Relaxed structures: Sr2AlTaO6

In Sr2AlTaO6, every Sr atom was replaced by Ca or Pb. Each began in the structure of Sr2AlTaO6, and the atoms and the lattice relaxed within its symmetry.

Sr2AlTaO6 (Fm-3m), relaxed in GAM (VASP):
{"group": "Fm-3m", "cell": {"a": 7.874}, "sites": [["Al", "4a", 0, 0, 0], ["O", "24e", 0, 0, 0.2465], ["Sr", "8c", 0.25, 0.25, 0.25], ["Ta", "4b", 0, 0, 0.5]]}

Sr2AlTaO6 (Fm-3m), relaxed in revTPSS (VASP):
{"group": "Fm-3m", "cell": {"a": 7.815}, "sites": [["Al", "4a", 0, 0, 0], ["O", "24e", 0, 0, 0.2452], ["Sr", "8c", 0.25, 0.25, 0.25], ["Ta", "4b", 0, 0, 0.5]]}

Ca2AlTaO6 (Fm-3m), unstable to distortion according to a learned potential, relaxed in AM05 (VASP):
{"group": "Fm-3m", "cell": {"a": 7.672}, "sites": [["Al", "4a", 0, 0, 0], ["Ca", "8c", 0.25, 0.25, 0.25], ["O", "24e", 0, 0, 0.2444], ["Ta", "4b", 0, 0, 0.5]]}

Ca2AlTaO6 (Fm-3m), unstable to distortion according to a learned potential, relaxed in GAM (VASP):
{"group": "Fm-3m", "cell": {"a": 7.745}, "sites": [["Al", "4a", 0, 0, 0], ["Ca", "8c", 0.25, 0.25, 0.25], ["O", "24e", 0, 0, 0.2451], ["Ta", "4b", 0, 0, 0.5]]}

Ca2AlTaO6 (Fm-3m), unstable to distortion according to a learned potential, relaxed in revTPSS (VASP):
{"group": "Fm-3m", "cell": {"a": 7.704}, "sites": [["Al", "4a", 0, 0, 0], ["Ca", "8c", 0.25, 0.25, 0.25], ["O", "24e", 0, 0, 0.244], ["Ta", "4b", 0, 0, 0.5]]}

Pb2AlTaO6 (Fm-3m), relaxed in AM05 (VASP):
{"group": "Fm-3m", "cell": {"a": 7.815}, "sites": [["Al", "4a", 0, 0, 0], ["O", "24e", 0, 0, 0.2457], ["Pb", "8c", 0.25, 0.25, 0.25], ["Ta", "4b", 0, 0, 0.5]]}

Pb2AlTaO6 (Fm-3m), relaxed in revTPSS (VASP):
{"group": "Fm-3m", "cell": {"a": 7.861}, "sites": [["Al", "4a", 0, 0, 0], ["O", "24e", 0, 0, 0.2454], ["Pb", "8c", 0.25, 0.25, 0.25], ["Ta", "4b", 0, 0, 0.5]]}

Ca2AlTaO6 (Fm-3m), held on the lattice of Sr2AlTaO6, relaxed in AM05 (VASP):
{"group": "Fm-3m", "cell": {"a": 7.787}, "sites": [["Al", "4a", 0, 0, 0], ["Ca", "8c", 0.25, 0.25, 0.25], ["O", "24e", 0, 0, 0.2455], ["Ta", "4b", 0, 0, 0.5]]}

Ca2AlTaO6 (Fm-3m), held on the lattice of Sr2AlTaO6, relaxed in GAM (VASP):
{"group": "Fm-3m", "cell": {"a": 7.874}, "sites": [["Al", "4a", 0, 0, 0], ["Ca", "8c", 0.25, 0.25, 0.25], ["O", "24e", 0, 0, 0.2462], ["Ta", "4b", 0, 0, 0.5]]}

Ca2AlTaO6 (Fm-3m), held on the lattice of Sr2AlTaO6, relaxed in revTPSS (VASP):
{"group": "Fm-3m", "cell": {"a": 7.815}, "sites": [["Al", "4a", 0, 0, 0], ["Ca", "8c", 0.25, 0.25, 0.25], ["O", "24e", 0, 0, 0.245], ["Ta", "4b", 0, 0, 0.5]]}

Ca2AlTaO6 (Fm-3m), held on the lattice of Sr2AlTaO6, relaxed in LDA (SIESTA):
{"group": "Fm-3m", "cell": {"a": 7.701}, "sites": [["Al", "4a", 0, 0, 0], ["Ca", "8c", 0.25, 0.25, 0.25], ["O", "24e", 0, 0, 0.2451], ["Ta", "4b", 0, 0, 0.5]]}
